Relaxed surfaces of Ti3TlC (Pm-3m)

Miller indices refer to the conventional cell with roughly a = 4.2 Å. A slab's termination, or an adsorbate's site, needn't be the most stable one. Unless it was free, the lattice is the bulk crystal's, which may come from another functional.

A (100) slab (4 C, 12 Ti and 4 Tl atoms, net moment 2 μB), relaxed in r2SCAN with the first 10 atoms held:
20
Lattice="4.2419 0 0 0 4.2419 0 0 0 29.5466" pbc="T T F"
Ti 2.121 0 11.592
Ti 0 2.121 11.592
C 2.121 2.121 11.592
Tl 0 0 13.713
Ti 2.121 2.121 13.713
Ti 2.121 0 15.834
Ti 0 2.121 15.834
C 2.121 2.121 15.834
Tl 0 0 17.955
Ti 2.121 2.121 17.955
C 2.121 2.121 7.211
Ti 2.121 0 7.44
Ti 0 2.121 7.44
Tl 0 0 9.472
Ti 2.121 2.121 9.479
Ti 2.121 0 20.084
Ti 0 2.121 20.084
C 2.121 2.121 20.077
Tl 0 0 22.244
Ti 2.121 2.121 22.151

A (111) slab (10 C, 30 Ti and 10 Tl atoms, net moment 1.3 μB), relaxed in r2SCAN:
50
Lattice="5.9989 0 0 0 10.3905 0 0 0 26.9453" pbc="T T F"
C 0 6.941 7.652
Tl 0 3.429 8.403
Ti 1.505 6.047 8.484
Ti 4.494 6.047 8.484
Ti 0 8.705 8.483
Tl 2.999 8.665 8.462
Ti 1.496 0.836 8.616
Ti 4.503 0.836 8.616
Ti 2.999 3.517 8.639
C 0 0.013 9.796
C 2.999 5.203 9.782
Tl 2.999 1.728 11.021
Ti 0 1.751 11.008
Ti 1.491 4.351 11.024
Ti 4.508 4.351 11.024
Tl 0 6.937 10.996
Ti 2.999 6.926 11.014
Ti 1.497 9.514 11.024
Ti 4.501 9.514 11.024
C 0 3.467 12.246
C 2.999 8.657 12.242
Tl 0 0.004 13.463
Ti 1.502 2.603 13.471
Ti 4.497 2.603 13.471
Ti 0 5.198 13.465
Tl 2.999 5.193 13.475
Ti 1.504 7.788 13.475
Ti 4.495 7.788 13.475
Ti 2.999 10.381 13.478
C 2.999 1.732 14.703
C 0 6.921 14.7
Ti 1.496 0.873 15.92
Ti 4.503 0.873 15.92
Tl 0 3.456 15.949
Ti 2.999 3.462 15.937
Ti 1.492 6.038 15.922
Ti 4.507 6.038 15.922
Tl 2.999 8.65 15.931
Ti 0 8.652 15.919
C 2.999 5.184 17.164
C 0 10.38 17.151
Ti 2.999 6.87 18.325
Ti 1.5 9.555 18.32
Ti 4.499 9.555 18.32
Ti 0 1.691 18.46
Tl 2.999 1.729 18.489
Ti 1.506 4.347 18.465
Ti 4.493 4.347 18.465
Tl 0 6.97 18.536
C 0 3.453 19.296

A (110) slab (8 C, 24 Ti and 8 Tl atoms), relaxed in r2SCAN:
40
Lattice="5.9989 0 0 0 8.4838 0 0 0 26.6979" pbc="T T F"
Ti 1.501 2.121 7.506
Ti 4.498 2.121 7.506
Ti 0 4.29 8.781
Tl 2.999 4.273 8.775
Ti 0 8.436 8.781
Tl 2.999 8.453 8.775
C 0 2.121 8.881
C 0 6.363 8.975
Ti 1.557 6.363 10.254
Ti 4.442 6.363 10.254
Ti 1.491 2.121 10.384
Ti 4.508 2.121 10.384
Tl 0 4.267 11.819
C 2.999 6.363 11.818
Tl 0 8.458 11.819
C 2.999 2.121 11.855
Ti 2.999 4.248 11.882
Ti 2.999 8.477 11.882
Ti 1.489 2.121 13.348
Ti 4.51 2.121 13.348
Ti 1.511 6.363 13.35
Ti 4.488 6.363 13.35
Ti 0 0.006 14.815
Ti 0 4.236 14.815
C 0 6.363 14.843
Tl 2.999 0.025 14.879
C 0 2.121 14.88
Tl 2.999 4.217 14.879
Ti 1.509 6.363 16.315
Ti 4.49 6.363 16.315
Ti 1.443 2.121 16.444
Ti 4.556 2.121 16.444
C 2.999 2.121 17.723
C 2.999 6.363 17.817
Tl 0 0.031 17.923
Ti 2.999 0.048 17.917
Tl 0 4.211 17.923
Ti 2.999 4.194 17.917
Ti 1.498 6.363 19.192
Ti 4.501 6.363 19.192

A (221) slab (8 C, 24 Ti and 8 Tl atoms, net moment 3.1 μB), relaxed in r2SCAN with the first 15 atoms held:
40
Lattice="5.9989 0 0 2.9995 8.9984 0 0 0 25.3047" pbc="T T F"
Tl 2.999 2.999 10.885
Ti 5.999 2.999 10.885
Ti 1.5 0.5 11.592
Ti 4.499 0.5 11.592
C 5.999 4.999 11.592
Tl 2.999 6.999 12.299
Ti 5.999 6.999 12.299
C 2.999 0 13.006
Ti 1.5 4.499 13.006
Ti 4.499 4.499 13.006
Ti 2.999 2 13.713
Tl 5.999 2 13.713
C 2.999 3.999 14.42
Ti 4.499 8.499 14.42
Ti 7.499 8.499 14.42
Ti 4.467 6.55 7.492
Ti 7.531 6.55 7.492
C 2.999 2.085 7.629
Tl 5.999 4.006 7.936
Ti 2.999 4.015 7.96
Ti 1.472 1.47 8.648
Ti 4.527 1.47 8.648
C 2.999 5.992 8.79
Tl 5.999 8.042 9.447
Ti 2.999 7.995 9.538
C 5.999 1.015 10.133
Ti 4.508 5.472 10.181
Ti 7.49 5.472 10.181
Ti 2.999 6.002 15.08
Tl 5.999 5.963 15.12
Ti 1.561 3.433 15.914
Ti 4.438 3.433 15.914
C 2.999 7.993 15.855
Tl 2.999 0.961 16.669
Ti 5.999 0.978 16.663
C 5.999 3 17.14
Ti 4.511 7.462 17.178
Ti 7.487 7.462 17.178
Ti 5.999 4.826 17.894
Tl 2.999 5.082 17.976

A (211) slab (12 C, 36 Ti and 12 Tl atoms), relaxed in r2SCAN with the first 20 atoms held:
60
Lattice="9.4852 0 0 -1.897 9.2935 0 0 0 24.2246" pbc="T T F"
Ti 6.64 0.387 10.813
Ti 8.537 2.711 10.813
Ti 0.949 5.034 10.813
Ti 2.846 7.357 10.813
Ti 3.794 0.774 11.679
C 8.537 0.774 11.679
Tl 5.691 3.098 11.679
C 2.846 5.421 11.679
Ti 7.588 5.421 11.679
Tl 0 7.745 11.679
Ti 0.949 1.162 12.545
Ti 2.846 3.485 12.545
Ti 4.743 5.808 12.545
Ti 6.64 8.132 12.545
C 2.846 1.549 13.411
Ti 7.588 1.549 13.411
Tl 0 3.872 13.411
Ti 1.897 6.196 13.411
C 6.64 6.196 13.411
Tl 3.794 8.519 13.411
Ti 2.881 3.531 7.535
Ti 6.675 8.178 7.535
Ti 0.871 1.194 7.572
Ti 4.666 5.84 7.572
Tl 7.563 1.569 8.082
Tl 1.872 6.216 8.082
Ti -0.06 3.938 8.217
C 4.761 3.863 8.176
C -0.93 8.51 8.176
Ti 3.734 8.585 8.217
Ti 4.769 1.926 9.019
Ti 6.668 4.238 8.994
Ti -0.922 6.573 9.019
Ti 0.977 8.885 8.994
C 4.741 -0.001 9.933
C 8.535 4.646 9.933
Tl 1.907 2.327 9.973
Ti 3.824 4.63 9.973
Tl 5.701 6.973 9.973
Ti -1.867 9.277 9.973
Ti 4.743 1.944 14.282
Ti 6.631 4.261 14.279
Ti -0.948 6.591 14.282
Ti 0.939 8.908 14.279
C 6.66 2.312 15.13
C 0.969 6.959 15.13
Tl 9.461 0.023 15.16
Ti 1.96 2.276 15.245
Tl 3.77 4.669 15.16
Ti 5.754 6.923 15.245
Ti 6.688 0.399 16.085
Ti 8.542 2.667 16.082
Ti 0.997 5.045 16.085
Ti 2.851 7.313 16.082
C 0.87 3.17 16.574
C 4.664 7.816 16.574
Ti 5.664 3.134 16.698
Ti -0.027 7.78 16.698
Tl 3.916 0.683 16.881
Tl 7.71 5.33 16.881

A (210) slab (12 C, 36 Ti and 12 Tl atoms), relaxed in r2SCAN:
60
Lattice="8.4838 0 0 0 9.4852 0 0 0 26.0822" pbc="T T F"
Tl 0.014 3.873 7.45
Ti 2.119 8.635 7.558
Ti 8.412 1 8.146
Ti 4.286 0.872 8.321
C 2.11 0.982 8.292
C 6.356 1.036 8.374
Ti 2.128 5.634 8.407
Ti 6.46 5.72 8.419
Ti 6.323 2.907 9.132
Ti 2.14 2.843 9.176
Tl 0.003 7.594 9.209
Tl 4.267 7.555 9.153
Ti 4.236 4.727 10.142
Ti 6.397 9.431 10.125
C 2.114 4.729 10.211
C 6.367 4.751 10.186
Ti 2.081 9.465 10.198
Ti 8.478 4.751 10.274
Tl 4.239 1.88 11.105
Tl 8.472 1.894 11.098
Ti 6.359 6.655 11.147
Ti 2.124 6.631 11.165
Ti 2.128 3.77 12.096
Ti 6.335 3.784 12.064
C 2.123 8.53 12.106
Ti 8.478 8.548 12.133
Ti 4.243 8.552 12.107
C 6.357 8.551 12.069
Ti 6.356 0.949 13.031
Tl 4.237 5.688 13.019
Ti 2.114 0.948 13.051
Tl 8.479 5.694 13.063
Ti 4.236 2.834 13.949
Ti 0.001 2.83 13.976
C 2.116 2.831 14.013
C 6.365 2.853 13.977
Ti 2.094 7.598 14.019
Ti 6.37 7.612 13.987
Ti 2.118 4.727 14.935
Ti 6.365 4.751 14.918
Tl 4.23 0.003 14.984
Tl 8.48 0.017 14.978
Ti 4.236 6.632 15.809
Ti 6.323 1.917 15.884
C 2.126 6.632 15.896
C 6.356 6.653 15.872
Ti 8.478 6.654 15.94
Ti 2.155 1.951 15.958
Tl 0.025 3.827 16.929
Tl 4.245 3.788 16.874
Ti 6.383 8.539 16.907
Ti 2.079 8.475 16.95
C 2.114 0.861 17.708
Ti 2.217 5.662 17.663
Ti 6.37 5.748 17.676
C 6.352 0.915 17.79
Ti 0.044 1.025 17.762
Ti 4.17 0.896 17.935
Ti 6.361 2.748 18.524
Tl 4.256 7.509 18.632

A (110) slab (8 C, 24 Ti and 8 Tl atoms, net moment 0.7 μB), relaxed in r2SCAN with the first 20 atoms held:
40
Lattice="5.9989 0 0 0 8.4838 0 0 0 25.1982" pbc="T T F"
Ti 1.5 2.121 10.349
Ti 4.499 2.121 10.349
Ti 1.5 6.363 10.349
Ti 4.499 6.363 10.349
Tl 0 0 11.849
Ti 2.999 0 11.849
C 2.999 2.121 11.849
Tl 0 4.242 11.849
Ti 2.999 4.242 11.849
C 2.999 6.363 11.849
Ti 1.5 2.121 13.349
Ti 4.499 2.121 13.349
Ti 1.5 6.363 13.349
Ti 4.499 6.363 13.349
Ti 0 0 14.849
Tl 2.999 0 14.849
C 0 2.121 14.849
Ti 0 4.242 14.849
Tl 2.999 4.242 14.849
C 0 6.363 14.849
Ti 1.433 2.121 7.426
Ti 4.566 2.121 7.426
Ti 1.43 6.363 7.42
Ti 4.569 6.363 7.42
Tl 2.999 4.244 8.739
Tl 2.999 8.482 8.739
Ti 0 0.002 8.887
C 0 2.121 8.857
Ti 0 4.24 8.887
C 0 6.363 8.855
Ti 1.457 2.121 16.447
Ti 4.542 2.121 16.447
Ti 1.458 6.363 16.443
Ti 4.541 6.363 16.443
C 2.999 2.121 17.759
C 2.999 6.363 17.753
Tl 0 4.243 17.855
Tl 0 8.483 17.855
Ti 2.999 0.002 17.991
Ti 2.999 4.24 17.991

A (210) slab (6 C, 18 Ti and 6 Tl atoms, net moment 1.7 μB), relaxed in r2SCAN with the first 13 atoms held:
30
Lattice="4.2419 0 0 0 9.4852 0 0 0 26.0822" pbc="T T F"
Ti 2.121 3.794 11.144
Ti 0 8.537 11.144
C 2.121 8.537 11.144
Ti 2.121 0.949 12.093
Tl 0 5.691 12.093
Ti 0 2.846 13.041
C 2.121 2.846 13.041
Ti 2.121 7.588 13.041
Tl 0 0 13.99
Ti 2.121 4.743 13.99
Ti 2.121 1.897 14.938
Ti 0 6.64 14.938
C 2.121 6.64 14.938
Ti 0 0.811 7.436
C 2.121 1.079 7.398
Tl 0 7.548 8.337
Ti 2.121 2.8 8.403
C 2.121 4.721 9.185
Ti 0 4.776 9.158
Ti 2.121 9.387 9.16
Ti 2.121 6.623 10.098
Tl 0 1.904 10.198
Ti 2.121 8.548 15.87
Tl 0 3.835 16.029
C 2.121 0.946 16.797
Ti 0 0.966 16.796
Ti 2.121 5.794 16.836
Ti 2.121 2.687 17.799
Tl 0 7.614 17.827
Ti 2.121 9.458 18.56

A (320) slab (10 C, 30 Ti and 10 Tl atoms, net moment 4.6 μB), relaxed in r2SCAN with the first 17 atoms held:
50
Lattice="4.2419 0 0 0 15.2944 0 0 0 26.4649" pbc="T T F"
Tl 0 2.353 11.468
Ti 2.121 10 11.468
Ti 0 5.294 12.056
C 2.121 5.294 12.056
Ti 2.121 12.941 12.056
Ti 2.121 0.588 12.644
Tl 0 8.235 12.644
Ti 2.121 3.529 13.232
Ti 0 11.177 13.232
C 2.121 11.177 13.232
Ti 2.121 6.471 13.821
Tl 0 14.118 13.821
Ti 0 1.765 14.409
C 2.121 1.765 14.409
Ti 2.121 9.412 14.409
Tl 0 4.706 14.997
Ti 2.121 12.353 14.997
C 2.121 12.27 7.397
Ti 0 12.484 7.351
Tl 0 0.053 7.971
Ti 2.121 7.664 8.116
Ti 0 3.031 8.405
Ti 2.121 10.582 8.472
C 2.121 2.932 8.648
Tl 0 5.929 9.034
Ti 2.121 13.605 9.003
Ti 2.121 1.178 9.617
Ti 0 8.824 9.721
C 2.121 8.852 9.702
Ti 2.121 4.226 10.197
Tl 0 11.762 10.26
Ti 2.121 7.085 10.908
Ti 0 14.692 10.929
C 2.121 14.714 10.85
Ti 2.121 0.016 15.588
C 2.121 7.638 15.598
Ti 0 7.667 15.553
Ti 2.121 2.937 16.167
Tl 0 10.583 16.281
Ti 0 13.544 16.714
C 2.121 13.539 16.726
Ti 2.121 5.913 16.886
Ti 2.121 8.763 17.34
Tl 0 1.119 17.473
C 2.121 4.129 17.946
Ti 2.121 11.875 17.891
Ti 0 4.12 17.955
Tl 0 7.062 18.465
Ti 2.121 14.55 18.462
Ti 2.121 2.401 18.941

A (320) slab (10 C, 30 Ti and 10 Tl atoms, net moment 0.3 μB), relaxed in r2SCAN with the first 20 atoms held:
50
Lattice="4.2419 0 0 0 15.2944 0 0 0 27.0532" pbc="T T F"
Tl 0 2.353 11.468
Ti 2.121 10 11.468
Ti 0 5.294 12.056
C 2.121 5.294 12.056
Ti 2.121 12.941 12.056
Ti 2.121 0.588 12.644
Tl 0 8.235 12.644
Ti 2.121 3.529 13.232
Ti 0 11.177 13.232
C 2.121 11.177 13.232
Ti 2.121 6.471 13.821
Tl 0 14.118 13.821
Ti 0 1.765 14.409
C 2.121 1.765 14.409
Ti 2.121 9.412 14.409
Tl 0 4.706 14.997
Ti 2.121 12.353 14.997
Ti 2.121 0 15.585
Ti 0 7.647 15.585
C 2.121 7.647 15.585
C 2.121 12.239 7.416
Ti 0 12.499 7.42
Tl 0 0.084 7.977
Ti 0 3.003 8.387
C 2.121 2.948 8.619
Ti 2.121 10.652 8.63
Ti 2.121 13.633 9.005
Tl 0 5.872 9.121
Ti 2.121 1.191 9.618
Ti 0 8.78 9.625
C 2.121 8.829 9.628
Ti 2.121 4.188 10.215
Tl 0 11.762 10.295
Ti 2.121 7.055 10.766
C 2.121 14.726 10.848
Ti 0 14.695 10.925
Ti 2.121 2.903 16.181
Tl 0 10.567 16.3
Ti 2.121 5.855 16.728
Ti 0 13.544 16.721
C 2.121 13.536 16.74
Ti 2.121 8.71 17.363
Tl 0 1.129 17.504
Ti 0 4.093 17.901
C 2.121 4.107 17.911
Ti 2.121 11.865 17.888
Ti 2.121 14.599 18.455
Tl 0 7.039 18.554
Ti 2.121 2.481 19.099
Ti 2.121 5.333 19.517
